Relaxed surfaces of MnTiO3 (R-3)

Miller indices refer to the conventional cell with roughly a = 5.1 Å, c = 14.3 Å. A slab's termination, or an adsorbate's site, needn't be the most stable one. Unless it was free, the lattice is the bulk crystal's, which may come from another functional.

A (0001) slab with H added as an adsorbate (1 H, 4 Mn, 12 O and 4 Ti atoms, net moment 1 μB), relaxed in r2SCAN+U with the first 6 atoms held:
21
Lattice="5.1433 0 0 -2.5716 4.4542 0 0 0 23.4888" pbc="T T F"
Mn 0 0 6.584
O 3.231 0.038 7.004
O 0.99 1.638 7.001
O 3.494 2.777 7.001
Ti 0 2.969 7.881
Ti 2.571 1.484 8.265
O -0.893 1.653 9.194
O 1.593 2.858 9.182
O -0.699 4.4 9.185
Mn -2.568 4.451 10.169
Mn -0.015 2.956 10.82
O 3.54 0.084 11.779
O 0.948 1.388 11.786
O 3.299 3.043 11.864
Ti 2.635 1.415 12.672
Ti 0.093 0.067 13.113
O 4.17 1.395 14.004
O 1.8 0.304 14.068
O 1.989 2.91 14.269
Mn -0.004 3.028 14.335
H 2.462 2.4 14.935

A (0001) slab (4 Mn, 12 O and 4 Ti atoms), relaxed in r2SCAN+U with the first 6 atoms held:
20
Lattice="5.1433 0 0 -2.5716 4.4542 0 0 0 23.4888" pbc="T T F"
Mn 0 0 6.584
O 3.231 0.038 7.004
O 0.99 1.638 7.001
O 3.494 2.777 7.001
Ti 0 2.969 7.881
Ti 2.571 1.484 8.265
O -0.894 1.658 9.189
O 1.583 2.85 9.19
O -0.691 4.4 9.187
Mn 0.001 0 10.138
Mn 0.001 2.97 10.844
O 3.561 0.121 11.793
O 0.896 1.313 11.793
O 3.265 3.025 11.795
Ti 2.573 1.486 12.718
Ti 0.002 0.003 13.101
O 1.651 0.194 13.982
O 4.155 1.334 13.981
O 1.914 2.933 13.979
Mn 0.001 2.971 14.398
